Relaxed structures: amorphous Si63Al22B10Y5 oxide

A learned potential made each cell by melting and quenching, and DFT then relaxed it at 0 K.

A cell of the glass, with its volume free (Al8B4O65Si22Y2), relaxed in r2SCAN+rVV10:
101
Lattice="11.2706 0 0 0 11.2706 0 0 0 11.2706" pbc="T T T"
O 6.8 1.014 0.089
O 8.708 5.462 0.091
O 3.162 8.242 0.329
Si 1.539 8.417 0.317
O 4.993 5.699 0.454
O 0.258 1.175 0.604
O 3.951 0.608 0.726
O 1.634 10.109 0.661
O 10.191 10.241 0.762
Al 3.567 9.991 0.875
Al 0.989 2.697 1.15
Si 0.269 10.97 1.234
O 6.075 8.028 1.342
O 0.767 7.644 1.437
O 11.259 3.941 1.765
Y 4.359 7.048 1.978
Si 3.769 1.552 2.103
O 2.334 2.207 2.073
O 4.836 2.766 2.193
O 3.825 9.426 2.515
O 0.51 11 2.809
O 6.541 4.434 3.222
O 9.086 3.876 3.302
Si 10.717 4.009 3.278
O 4.071 0.561 3.357
Si 5.115 3.724 3.459
Y 0.467 7.275 3.517
O 4.041 4.955 3.617
O 2.585 6.97 3.763
O 0.043 2.633 3.943
Si 3.818 10.313 3.881
O 11.105 5.354 4.042
Si 7.856 4.382 4.173
Si 0.771 10.47 4.348
O 0.035 9.081 4.551
O 2.378 10.253 4.586
O 8.057 5.889 4.745
Si 3.593 6.139 4.696
O 4.949 7.098 4.674
O 5.069 2.862 4.835
O 4.958 9.735 4.895
O 0.344 0.424 5.315
Si 0.03 1.99 5.414
O 7.518 3.406 5.421
O 7.112 8.224 5.559
Si 5.48 8.366 5.597
Si 7.991 6.937 5.942
Si 6.143 2.824 6.051
O 9.936 2.439 6.238
O 3.163 5.74 6.167
O 9.504 7.329 6.377
O 0.974 2.831 6.497
O 6.35 1.316 6.653
O 10.549 4.954 6.985
O 5.044 8.193 7.117
Si 10.866 3.363 7.266
O 5.674 3.761 7.268
O 7.393 6.192 7.325
Si 10.342 6.455 7.441
O 10.257 11.019 7.652
O 0.392 7.249 7.812
Al 2.897 5.826 7.855
O 1.087 9.832 7.928
Si 6.677 0.8 8.147
O 7.896 11.03 8.177
B 0.243 10.905 8.287
O 2.81 7.671 8.36
B 9.201 10.659 8.422
O 1.796 4.706 8.526
B 7.979 5.884 8.489
Si 1.328 8.373 8.53
Al 4.7 7.655 8.707
O 10.623 3.07 8.796
O 9.278 6.337 8.807
Al 6.108 3.66 8.904
O 5.392 0.394 9.024
O 7.209 2.192 9.01
O 4.34 5.886 9.01
O 0.597 0.507 9.226
O 7.367 4.981 9.379
O 9.523 9.836 9.467
O 5.953 7.993 9.836
Al 11.039 1.839 10.026
O 4.839 3.597 10.052
Si 1.341 4.586 10.071
O 0.955 8.36 10.096
O 0.168 5.608 10.373
O 9.344 1.526 10.51
Si 4.236 5.023 10.523
Si 7.841 1.954 10.626
Al 9.965 6.362 10.637
O 1.043 3.08 10.66
Al 5.324 0.388 10.776
B 7.903 4.652 10.765
O 2.663 5.02 10.939
Si 9.241 9.41 11.001
O 7.509 3.446 11.176
O 9.672 7.909 11.181
Si 6.263 8.769 11.227
O 7.657 9.594 11.228
O 5.083 9.961 11.175

A cell of the glass, with its volume free (Al8B3O64Si23Y), relaxed in r2SCAN+rVV10:
99
Lattice="11.6598 0 0 0 11.6598 0 0 0 11.6598" pbc="T T T"
Si 4.703 2.271 0.134
O 1.399 8.883 0.262
O 3.575 1.143 0.382
Si 5.556 7.401 0.588
O 6.427 8.814 0.579
Al 4.011 11.157 0.67
Si 6.805 0.344 0.761
Al 10.674 5.042 0.814
O 4.001 7.736 0.778
O 4.874 3.315 1.336
Al 2.589 8.46 1.429
O 5.572 11.244 1.408
O 9.667 4.008 1.745
O 0.269 5.7 1.776
O 6.126 6.626 1.88
O 7.761 0.898 1.96
O 3.106 10.222 1.951
Al 5.788 3.762 2.67
O 1.902 7.573 2.744
O 7.314 4.506 2.875
Si 1.123 6.209 3.026
Si 8.839 4.025 3.097
Si 7.59 1.391 3.479
O 2.17 5.013 3.469
Si 3.521 10.711 3.47
O 3.724 0.645 3.599
O 6.011 2.11 3.553
O 4.846 4.972 3.622
Al 5.852 6.45 3.551
O 8.688 2.53 3.761
O 4.982 10.177 3.822
O 9.569 4.965 4.21
Si 3.417 4.556 4.336
O 7.275 8.798 4.35
O 3.606 2.962 4.413
O 0.152 6.377 4.37
O 4.895 7.658 4.366
O 2.326 10.242 4.444
Si 4.593 1.687 4.468
O 7.721 0.253 4.603
Si 5.675 9.025 4.664
O 6.986 6.25 5.039
Si 10.552 5.805 5.159
Al 7.987 7.693 5.46
O 3.345 5.15 5.824
O 9.575 7.061 5.815
O 5.187 1.357 5.904
O 6.274 3.861 5.863
Si 1.943 10.491 5.987
O 9.879 0.022 6.102
O 0.365 10.78 6.14
Si 8.284 0.299 6.153
O 5.66 9.566 6.227
Si 6.592 5.317 6.344
O 2.793 0.104 6.524
O 10.749 5.131 6.633
O 7.886 1.672 6.835
Al 6.315 2.377 6.813
O 2.367 9.196 6.832
B 6.912 9.597 6.786
B 11.027 11.459 6.779
O 7.637 10.711 6.976
O 7.499 8.345 7.067
O 5.374 6.093 7.211
Si 3.759 5.642 7.285
O 7.797 5.54 7.405
Al 9.492 6.026 7.438
O 2.777 6.819 7.729
Si 3.263 0.476 8.027
O 11.169 0.241 8.083
O 3.402 2.048 8.192
Si 2.719 8.359 8.153
O 5.842 2.948 8.37
O 3.678 4.548 8.435
O 4.574 11.3 8.514
O 4.226 8.682 8.704
Si 4.358 3.154 8.903
O 2.024 0.05 8.994
O 9.294 6.742 8.992
Y 6.789 7.155 8.966
O 1.633 8.696 9.27
Si 0.48 0.168 9.366
Si 4.766 10.009 9.491
O 6.361 9.55 9.664
O 0.209 1.613 10.177
O 11.033 8.204 10.334
O 0.152 10.639 10.372
O 4.268 3.119 10.491
Si 9.696 7.366 10.456
Si 0.695 9.091 10.537
O 8.422 8.43 10.58
B 11.635 2.721 10.746
O 5.918 6.739 10.79
O 4.048 10.243 10.872
Si 7.275 9.486 11.08
O 11.394 3.818 11.272
O 6.191 1.562 11.523
O 9.79 6.217 11.543
O 7.713 10.985 11.486

A cell of the glass, with its volume free (Al8B4O65Si22Y2), relaxed in r2SCAN+rVV10:
101
Lattice="11.439 0 0 0 11.439 0 0 0 11.439" pbc="T T T"
O 7.849 8.326 0.022
O 1.189 6.826 0.382
Al 9.6 8.877 0.365
O 6.824 11.216 0.611
Y 11.361 11.171 0.62
O 6.415 6.727 0.672
O 3.641 10.833 0.73
Si 5.702 5.159 0.753
Si 11.197 6.156 0.835
O 10.076 7.298 0.769
Si 2.184 7.921 0.991
B 7.484 7.519 1.144
O 9.525 10.349 1.323
O 1.475 9.352 1.378
O 6.713 4.176 1.51
O 4.315 5.377 1.487
O 1.346 0.409 2.148
Al 2.585 10.583 2.094
O 11.352 5.553 2.282
O 3.026 7.45 2.29
O 7.886 7.658 2.383
B 6.521 3.176 2.453
Y 7.823 11.425 2.522
O 7.681 2.357 2.658
Si 3.801 6.129 2.838
O 0.561 2.828 2.954
O 5.979 9.243 3.07
O 5.42 2.994 3.152
Si 1.422 1.552 3.357
Al 11.224 4.298 3.422
O 3.453 10.164 3.491
O 5.628 0.274 3.619
O 2.977 1.747 3.558
Si 7.416 8.642 3.644
O 2.828 5.211 3.663
O 5.112 6.528 3.729
O 9.533 3.993 3.771
O 8.356 9.881 3.866
Si 4.98 10.238 3.93
Si 8.623 2.729 3.986
O 9.468 1.309 4.097
Al 4.622 1.721 4.068
O 0.631 0.795 4.597
O 7.164 7.701 4.909
O 0.492 4.89 4.956
Si 5.956 6.642 5.113
O 7.549 2.817 5.193
Si 10.661 1.149 5.281
Al 2.377 5.245 5.303
O 6.68 5.275 5.488
O 5.068 9.806 5.498
O 4.497 1.51 5.769
O 10.735 2.51 6.114
Si 0.173 6.093 6.067
O 1.675 6.653 6.11
O 3.56 4.4 6.208
O 10.279 6.986 6.238
Si 7.231 3.984 6.297
O 4.999 7.262 6.282
O 10.163 11.427 6.277
Si 4.777 8.801 6.74
O 8.627 4.218 7.054
Si 4.063 1.158 7.248
O 5.991 3.582 7.246
Al 10.269 3.681 7.247
O 7.703 11.021 7.172
O 3.29 9.018 7.346
O 2.762 0.171 7.402
O 11.25 5.149 7.43
Si 4.394 3.913 7.483
Si 9.241 11.288 7.58
O 5.865 9.253 7.894
O 5.296 0.406 8.009
Al 10.114 6.504 7.976
O 3.752 2.532 8.06
Si 6.445 10.757 8.142
Si 2.575 10.209 8.185
O 9.805 10.037 8.407
O 9.214 1.212 8.5
O 4.367 5.083 8.602
O 1.025 9.93 8.553
O 10.971 7.712 8.817
O 10.577 3.339 9.015
Si 11.072 9.264 9.055
O 9.172 5.694 9.233
O 5.673 6.853 9.449
B 5.182 5.579 9.545
O 3.358 10.352 9.606
O 7.041 10.838 9.675
Si 9.758 2.044 9.772
Si 9.771 4.482 10.08
O 8.817 3.194 10.529
Al 6.277 7.892 10.618
O 5.505 4.793 10.651
O 10.838 9.507 10.665
O 10.643 1.202 10.761
O 5.533 9.49 10.893
B 6.536 10.655 10.925
Si 3.865 9.787 11.005
O 10.791 4.963 11.212
O 3.309 8.285 11.274

A cell of the glass, with its volume free (Al7B3O62Si22Y2), relaxed in r2SCAN+rVV10:
96
Lattice="11.2593 0 0 0 11.2593 0 0 0 11.2593" pbc="T T T"
Si 7.221 5.463 0.116
O 0.155 6.388 0.072
O 8.779 5.816 0.339
Si 10.307 5.281 0.432
Si 1.642 6.99 0.369
O 3.87 3.882 0.536
O 7.951 0.351 0.698
Si 5.767 9.184 0.671
O 5.544 10.752 1.234
O 6.524 4.813 1.459
O 6.254 2.146 1.646
Si 6.684 0.543 1.713
O 10.611 4.673 1.881
O 2.075 6.657 1.895
O 5.812 8.166 1.869
Si 6.852 3.499 2.339
O 8.428 3.325 2.515
Si 9.761 4.046 3.105
O 0.76 8.452 3.194
O 7.053 0.268 3.285
Si 2.124 7.527 3.264
Al 5.169 8.036 3.464
O 3.445 8.376 3.471
O 9.275 8.085 3.611
O 10.617 2.8 3.673
O 6.145 3.732 3.781
O 5.205 6.327 3.878
Si 10.707 8.619 4.085
O 9.447 5.187 4.16
O 6.196 9.158 4.375
O 3.752 4.01 4.539
Si 5.079 4.881 4.453
O 1.828 6.519 4.549
Si 6.912 10.54 4.598
O 10.798 10.089 4.734
O 1.583 1.937 4.789
Al 9.063 6.741 4.755
Si 0.063 2.267 4.986
O 10.785 7.486 5.389
O 8.349 10.622 5.362
Al 2.905 2.826 5.478
O 6.006 0.2 5.656
O 10.397 1.147 5.782
Y 6.416 2.569 5.827
O 7.756 6.714 5.839
Si 9.874 10.819 5.832
Si 1.024 6.94 5.886
O 4.053 1.615 5.992
O 5.796 4.837 5.956
O 8.35 2.918 6.088
O 11.095 3.448 6.195
O 3.818 9.993 6.285
Si 4.57 0.153 6.48
B 0.927 4.319 6.605
O 1.779 8.184 6.575
O 2.141 3.813 6.72
Si 6.561 6.139 6.745
O 0.647 5.653 6.795
Al 9.652 2.551 7.145
O 5.45 7.181 7.234
Si 2.699 9.317 7.293
O 10.134 10.254 7.324
O 1.847 10.648 7.674
O 4.891 0.344 8.048
O 6.528 2.462 8.149
O 7.087 5.393 8.075
O 9.303 1.23 8.227
O 9.23 3.76 8.547
O 0.101 3.02 8.724
Al 7.46 3.879 8.73
O 3.253 8.639 8.665
Si 10.014 11.145 8.712
O 2.141 1.832 8.769
Si 1.737 0.276 9.042
Si 5.862 1.198 9.024
B 1.431 2.915 9.142
Y 4.881 6.961 9.277
O 0.171 0.221 9.402
B 10.326 3.66 9.373
O 6.972 0.149 9.495
O 4.479 4.664 9.55
O 1.87 3.921 9.92
O 9.241 10.342 9.883
O 2.669 10.975 10.19
O 5.141 1.849 10.271
Al 3.017 9.317 10.343
O 7.016 4.022 10.462
O 10.397 4.055 10.637
Si 3.172 4.624 10.552
Si 7.85 10.655 10.618
O 2.764 6.198 10.69
O 6.377 6.601 10.724
Al 5.272 3.459 10.804
O 4.605 8.815 10.85
O 7.163 9.276 11.08
O 1.759 8.508 11.201

A cell of the glass, with its volume free (Al8B4O65Si22Y2), relaxed in r2SCAN+rVV10:
101
Lattice="10.97 0 0 0 10.97 0 0 0 10.97" pbc="T T T"
O 7.85 7.651 0.06
Si 8.353 9.144 0.229
Al 0.766 1.15 0.272
O 10.942 7.759 0.264
O 7.09 10.123 0.408
O 6.51 5.501 0.517
O 3.426 2.49 0.941
O 0.673 10.318 1.068
B 6.817 0.253 1.175
Si 10.959 8.854 1.38
Si 4.371 10.285 1.383
O 5.507 0.508 1.544
O 7.805 1.036 1.608
O 8.811 4.778 1.681
O 9.307 9.136 1.651
Si 7.168 4.818 1.843
O 5.003 8.886 1.828
O 6.603 3.356 1.995
O 1.05 1.484 2.085
O 3.179 10.688 2.389
O 0.277 3.953 2.475
Al 1.49 10.78 2.618
Y 4.742 2.724 2.713
O 0.784 8.6 2.827
Si 9.665 4.117 2.873
B 5.709 8.409 2.925
Si 1.18 2.774 3.114
Si 8.155 1.36 3.156
O 4.466 4.827 3.157
O 6.901 5.736 3.18
O 6.952 8.879 3.196
O 9.127 2.629 3.251
Al 8.57 9.331 3.442
O 8.892 0.028 3.629
O 2.691 2.995 3.58
O 5.068 7.473 3.684
Si 5.407 5.888 3.849
O 6.765 1.519 4.034
O 9.516 5.034 4.178
O 0.713 10.595 4.244
Si 0.35 8.926 4.43
O 9.763 8.593 4.481
O 0.628 2.375 4.591
O 4.774 2.331 5.341
Al 0.209 0.913 5.429
O 5.344 5.629 5.482
Si 6.227 1.656 5.579
O 1.271 8.519 5.673
Y 2.702 2.925 5.795
Si 9.734 5.02 5.767
O 9.566 0.942 5.956
O 0.119 5.784 6.077
O 6.091 0.215 6.339
O 2.783 5.234 6.311
O 9.779 3.521 6.359
O 7.373 2.437 6.454
O 8.483 5.712 6.514
O 1.5 1.078 6.624
Si 4.32 5.647 6.703
Si 8.973 2.189 6.755
Al 1.323 5.673 7.264
O 6.794 7.444 7.3
O 4.237 7.109 7.447
Al 1.294 8.783 7.403
O 8.095 9.973 7.621
O 4.719 4.444 7.735
Si 8.117 6.633 7.749
Si 6.598 10.586 7.762
O 10.858 9.721 7.858
Al 2.248 0.776 8.136
O 3.393 2.13 8.055
O 9.286 7.691 8.128
O 1.158 4.199 8.212
O 1.299 7.19 8.241
Si 5.5 7.847 8.169
O 5.487 9.463 8.19
O 2.625 9.918 8.188
O 9.306 1.845 8.292
Si 9.383 9.306 8.351
Si 4.278 3.314 8.803
O 6.65 0.729 8.921
O 7.738 5.824 9.115
B 6.682 1.964 9.504
O 5.579 2.733 9.485
O 5.623 7.26 9.678
Si 9.315 2.353 9.824
Si 0.681 4.145 9.765
O 1.801 0.385 9.893
O 10.076 3.795 9.877
Si 2.692 9.896 9.893
O 3.408 3.964 9.994
O 9.249 9.622 9.954
Al 1.149 7.157 10.084
O 7.746 2.461 10.189
Si 6.918 6.518 10.344
O 2.265 8.462 10.357
O 1.107 5.498 10.473
O 1.432 2.876 10.641
O 10.118 1.343 10.759
O 3.983 10.304 10.765
B 2.847 3.121 10.937

A cell of the glass, with its volume free (Al7B3O62Si22Y2), relaxed in r2SCAN+rVV10:
96
Lattice="11.1591 0 0 0 11.1591 0 0 0 11.1591" pbc="T T T"
O 10.155 5.433 0.149
Y 5.652 6.058 0.096
O 6.772 8.329 0.058
O 1.645 5.725 0.296
O 1.182 0.884 0.575
O 3.654 7.516 0.623
Si 8.745 4.806 0.666
Si 2.823 0.502 0.846
O 8.944 3.204 0.893
O 2.84 10.04 0.857
O 9.987 10.884 0.988
O 4.908 4.884 1.581
Si 6.557 8.688 1.654
Si 3.515 8.811 1.653
Si 11.147 0.545 1.755
O 5.056 9.191 1.945
B 9.331 2.623 2.045
O 3.428 1.13 2.142
O 10.557 1.996 2.138
O 8.521 5.349 2.178
O 6.71 7.19 2.244
O 7.583 9.767 2.193
O 6.251 0.926 2.681
O 2.674 8.269 2.89
O 0.65 10.988 2.993
O 8.575 2.607 3.199
Si 4.824 4.684 3.186
Si 7.482 6.057 3.158
Al 4.699 1.517 3.286
Si 7.174 10.932 3.276
Al 2.386 6.756 3.63
O 4.614 3.186 3.651
O 8.697 0.279 3.757
O 6.293 5.198 3.804
O 3.636 5.654 3.759
B 8.931 1.592 4.041
O 0.793 6.601 4.242
O 8.472 6.654 4.304
O 6.431 10.237 4.522
O 4.454 0.609 4.819
Y 0.097 10.865 4.992
O 9.744 1.789 5.151
O 10.89 8.849 5.373
B 5.779 11.145 5.417
O 9.083 4.38 5.581
Si 0.281 7.373 5.557
O 6.705 1.098 5.734
Si 8.756 5.953 5.719
O 2.776 9.534 5.823
Al 3.399 0.006 6.141
O 1.669 0.76 6.111
Si 9.551 2.995 6.297
O 10.237 6.474 6.374
O 2.883 3.058 6.61
O 7.498 6.461 6.612
O 1.563 7.283 6.583
O 5.201 10.475 6.565
O 5.667 3.248 6.874
Al 1.408 2.255 7.012
O 10.997 2.998 6.983
Si 2.505 8.537 7.032
Si 6.768 2.039 7.053
O 8.291 2.601 7.209
O 4.069 5.248 7.293
Si 4.174 3.63 7.355
O 3.853 7.86 7.695
O 3.717 0.517 8.056
O 1.685 9.418 8.133
Si 7.509 6.64 8.23
Al 5.406 10.991 8.206
Al 10.4 6.278 8.297
Si 4.37 6.454 8.274
O 6.422 1.2 8.371
O 8.783 5.753 8.62
O 10.671 7.934 8.579
O 7.709 8.163 8.736
O 1.621 1.813 8.833
O 5.95 6.345 8.763
O 4.003 3.061 8.914
Si 3.252 1.645 9.143
O 0.45 5.351 9.099
Si 0.642 8.823 9.229
O 5.789 9.855 9.42
O 3.656 6.179 9.736
O 10.109 1.165 9.936
Si 7.173 9.202 9.851
O 11.098 10.003 10.029
Al 0.482 1.873 10.24
O 1.628 8 10.217
O 8.377 10.222 10.174
Si 9.813 10.858 10.524
O 3.461 1.083 10.626
Si 0.407 4.947 10.667
Si 2.555 6.847 10.768
O 0.657 3.405 10.899
O 7.492 5.187 10.932
